Relaxed structures from a DFT study of these cases:
- bis(cyclopentadienyl)ruthenium adsorbed on a full inhibitor layer of aniline (bound by aniline → C6H6N* + ½ H2; 4.5 per nm²) on bare TiN(100)
- the reaction RuCp2 → C10H9Ru* + H* (by C-H scission, on the surface's metal atoms; RuCp2 = bis(cyclopentadienyl)ruthenium) at a full inhibitor layer of aniline (bound by aniline → C6H6N* + ½ H2; 4.5 per nm²) on bare TiN(100)
- the reaction RuCp2 → C10H9Ru* + H* (by C-H scission, with the H going to the surface's N; RuCp2 = bis(cyclopentadienyl)ruthenium) at a full inhibitor layer of aniline (bound by aniline → C6H6N* + ½ H2; 4.5 per nm²) on bare TiN(100)
- the reaction [C6H6N]* + RuCp2 → C5H5* + [C6H6N]Ru(C5H5) (RuCp2 = bis(cyclopentadienyl)ruthenium) at a full inhibitor layer of aniline (bound by aniline → C6H6N* + ½ H2; 4.5 per nm²) on bare TiN(100)
- bis(cyclopentadienyl)ruthenium adsorbed on a full inhibitor layer of aniline (bound by aniline → C6H6N* + ½ H2; 4.5 per nm²), less one molecule per cell, on bare TiN(100)
- the reaction RuCp2 → C10H9Ru* + H* (by C-H scission, on the surface's metal atoms; RuCp2 = bis(cyclopentadienyl)ruthenium) at a full inhibitor layer of aniline (bound by aniline → C6H6N* + ½ H2; 4.5 per nm²), less one molecule per cell, on bare TiN(100)
- the reaction RuCp2 → C10H9Ru* + H* (by C-H scission, with the H going to the surface's N; RuCp2 = bis(cyclopentadienyl)ruthenium) at a full inhibitor layer of aniline (bound by aniline → C6H6N* + ½ H2; 4.5 per nm²), less one molecule per cell, on bare TiN(100)
- the reaction [C6H6N]* + RuCp2 → C5H5* + [C6H6N]Ru(C5H5) (RuCp2 = bis(cyclopentadienyl)ruthenium) at a full inhibitor layer of aniline (bound by aniline → C6H6N* + ½ H2; 4.5 per nm²), less one molecule per cell, on bare TiN(100)

They can include metastable forms and reference structures, such as a clean host or a free molecule. Learned potentials proposed many of the starting structures, and made any amorphous part.

A slab (C52H52N87RuTi80), relaxed in r2SCAN+rVV10 with the first 80 atoms held:
272
Lattice="13.3585 0 0 0 13.3585 0 0 0 30" pbc="T T F"
N 0 0 6
N 6.679 0 6
Ti 4.676 0.668 6
Ti 11.355 0.668 6
N 2.672 1.336 6
N 9.351 1.336 6
Ti 0.668 2.004 6
Ti 7.347 2.004 6
N 5.343 2.672 6
N 12.023 2.672 6
Ti 3.34 3.34 6
Ti 10.019 3.34 6
N 1.336 4.008 6
N 8.015 4.008 6
Ti 6.011 4.676 6
Ti 12.691 4.676 6
N 4.008 5.343 6
N 10.687 5.343 6
Ti 2.004 6.011 6
Ti 8.683 6.011 6
N 0 6.679 6
N 6.679 6.679 6
Ti 4.676 7.347 6
Ti 11.355 7.347 6
N 2.672 8.015 6
N 9.351 8.015 6
Ti 0.668 8.683 6
Ti 7.347 8.683 6
N 5.343 9.351 6
N 12.023 9.351 6
Ti 3.34 10.019 6
Ti 10.019 10.019 6
N 1.336 10.687 6
N 8.015 10.687 6
Ti 6.011 11.355 6
Ti 12.691 11.355 6
N 4.008 12.023 6
N 10.687 12.023 6
Ti 2.004 12.691 6
Ti 8.683 12.691 6
Ti 0 0 8.112
Ti 6.679 0 8.112
N 4.676 0.668 8.112
N 11.355 0.668 8.112
Ti 2.672 1.336 8.112
Ti 9.351 1.336 8.112
N 0.668 2.004 8.112
N 7.347 2.004 8.112
Ti 5.343 2.672 8.112
Ti 12.023 2.672 8.112
N 3.34 3.34 8.112
N 10.019 3.34 8.112
Ti 1.336 4.008 8.112
Ti 8.015 4.008 8.112
N 6.011 4.676 8.112
N 12.691 4.676 8.112
Ti 4.008 5.343 8.112
Ti 10.687 5.343 8.112
N 2.004 6.011 8.112
N 8.683 6.011 8.112
Ti 0 6.679 8.112
Ti 6.679 6.679 8.112
N 4.676 7.347 8.112
N 11.355 7.347 8.112
Ti 2.672 8.015 8.112
Ti 9.351 8.015 8.112
N 0.668 8.683 8.112
N 7.347 8.683 8.112
Ti 5.343 9.351 8.112
Ti 12.023 9.351 8.112
N 3.34 10.019 8.112
N 10.019 10.019 8.112
Ti 1.336 10.687 8.112
Ti 8.015 10.687 8.112
N 6.011 11.355 8.112
N 12.691 11.355 8.112
Ti 4.008 12.023 8.112
Ti 10.687 12.023 8.112
N 2.004 12.691 8.112
N 8.683 12.691 8.112
N 13.351 0.007 10.24
Ti 4.701 0.653 10.211
Ti 11.332 0.674 10.237
N 2.682 1.329 10.232
Ti 0.677 2.027 10.228
Ti 7.375 1.996 10.241
N 5.347 2.676 10.245
N 12.016 2.679 10.248
Ti 9.986 3.334 10.245
Ti 3.315 3.351 10.212
Ti 6.055 4.681 10.215
Ti 12.729 4.68 10.232
N 4.01 5.341 10.232
N 10.683 5.342 10.249
Ti 1.962 6.002 10.216
Ti 8.639 6.006 10.222
Ti 4.709 7.329 10.208
Ti 11.381 7.336 10.214
N 2.68 8.008 10.239
N 9.356 8.008 10.229
Ti 0.669 8.681 10.226
Ti 7.347 8.672 10.21
N 12.015 9.348 10.239
N 5.334 9.36 10.233
Ti 3.304 10.037 10.227
Ti 9.988 10.039 10.224
N 8.015 10.685 10.245
Ti 12.733 11.337 10.236
Ti 6.052 11.37 10.218
N 4.013 12.02 10.237
N 10.688 12.025 10.248
Ti 1.989 12.674 10.229
Ti 8.653 12.711 10.242
N 6.676 0.009 10.261
N 9.356 1.333 10.276
N 1.342 4.009 10.253
N 8.016 4.004 10.266
N 6.678 6.679 10.254
N 13.357 6.684 10.253
N 1.337 10.679 10.258
Ti 2.689 1.365 12.222
Ti 5.352 2.663 12.229
Ti 12.065 2.744 12.235
Ti 4.014 5.327 12.214
Ti 10.679 5.369 12.231
Ti 2.674 8.023 12.224
Ti 9.339 8.03 12.215
Ti 12.036 9.328 12.235
Ti 5.35 9.35 12.209
Ti 10.662 11.942 12.229
Ti 3.974 12.026 12.236
Ti 0.087 13.316 12.233
N 4.646 0.669 12.315
N 0.681 2.003 12.337
N 3.368 3.33 12.321
N 5.986 4.676 12.328
N 2.026 6.023 12.309
N 8.693 6.048 12.325
N 11.329 7.347 12.327
N 4.663 7.353 12.286
N 0.669 8.674 12.311
N 7.339 8.677 12.283
N 6 11.352 12.309
N 8.675 12.665 12.295
N 11.399 0.651 12.441
N 7.341 2.015 12.386
N 10.035 3.346 12.367
N 12.697 4.681 12.363
N 3.354 10.01 12.368
N 10.024 10.009 12.357
N 12.695 11.349 12.363
N 2.016 12.695 12.363
Ti 9.261 1.37 12.467
Ti 1.404 4.009 12.536
Ti 7.991 4.059 12.527
Ti 13.342 6.661 12.483
Ti 8 10.655 12.501
Ti 6.628 13.33 12.517
Ti 6.605 6.707 12.565
Ti 1.328 10.649 12.56
H 11.27 0.716 13.486
H 3.643 6.369 14.336
H 2.489 1.559 14.438
H 9.506 8.408 14.42
H 5.024 11.222 14.355
N 6.484 0.08 14.499
N 1.619 4.107 14.5
N 8.059 4.389 14.472
H 11.625 4.78 14.49
N 6.331 6.935 14.492
N 13.324 6.877 14.476
N 1.408 10.522 14.547
N 7.889 10.568 14.461
C 9.447 0.892 14.6
H 13.197 2.396 14.574
H 12.081 10.453 14.557
H 9.792 12.006 14.646
H 5.829 2.919 14.72
H 8.856 4.983 14.689
H 0.131 12.997 14.662
H 1.293 5.022 14.813
H 0.482 7.708 14.756
H 7.431 11.417 14.785
H 7.087 0.82 14.855
H 7.241 7.124 14.916
H 2.373 10.593 14.859
C 3.994 6.836 15.249
C 9.621 12.934 15.179
C 5.028 11.687 15.336
C 13.158 0.317 15.446
C 12.993 1.741 15.407
C 2.484 2.024 15.421
C 11.725 5.304 15.438
C 5.359 7.12 15.449
C 9.063 8.65 15.384
C 12.631 6.379 15.549
C 8.263 9.8 15.523
C 12.544 10.274 15.524
C 5.789 12.86 15.527
C 2.059 3.358 15.563
C 6.114 3.486 15.605
C 7.274 4.27 15.59
C 0.588 10.317 15.635
C 9.198 1.742 15.737
H 9.026 2.797 15.67
Ru 11.142 0.823 16.031
H 2.018 6.837 16.043
C 3.054 7.074 16.241
H 4.008 10.041 16.228
H 10.111 7.056 16.323
H 3.002 0.171 16.352
H 10.391 3.973 16.435
C 4.472 11.005 16.405
C 2.734 1.209 16.512
C 9.461 7.903 16.479
H 10.666 10.179 16.525
C 11.049 4.823 16.551
C 11.739 10.151 16.646
C 9.447 12.98 16.599
C 12.704 2.184 16.728
H 4.479 2.749 16.737
C 5.718 7.597 16.725
C 5.355 3.372 16.754
C 7.644 4.906 16.791
H 8.535 5.52 16.801
C 12.826 6.919 16.839
C 7.895 10.157 16.841
C 12.955 13.253 16.794
C 5.883 13.352 16.847
C 9.181 0.979 16.945
C 1.993 3.857 16.881
H 6.762 7.778 16.928
C 1.125 10.176 16.934
H 6.449 0.899 17.024
H 12.57 3.204 17.033
H 1.664 4.878 17.035
H 0.145 7.756 16.952
H 7.281 11.039 16.985
H 2.197 10.205 17.061
H 13.004 12.247 17.162
H 9.527 12.15 17.282
C 3.429 7.568 17.484
C 12.67 1.047 17.576
C 4.78 7.811 17.718
C 4.578 11.502 17.7
C 2.616 1.713 17.802
C 11.257 5.366 17.813
C 9.088 8.272 17.766
H 9.009 1.364 17.94
C 5.726 4.011 17.931
C 6.885 4.778 17.94
C 12.161 6.418 17.943
C 8.312 9.418 17.933
C 12.286 10.03 17.917
C 5.281 12.688 17.902
C 2.258 3.049 17.971
C 0.313 10.036 18.047
H 2.685 7.737 18.254
H 4.145 10.962 18.533
H 12.461 1.054 18.635
H 9.418 7.688 18.615
H 2.801 1.073 18.655
H 10.729 4.97 18.672
H 5.113 8.175 18.684
H 5.113 3.911 18.819
H 7.195 5.3 18.839
H 11.641 9.936 18.782
H 12.341 6.87 18.913
H 8.014 9.734 18.927
H 5.377 13.098 18.902
H 2.162 3.464 18.968
H 0.772 9.945 19.026
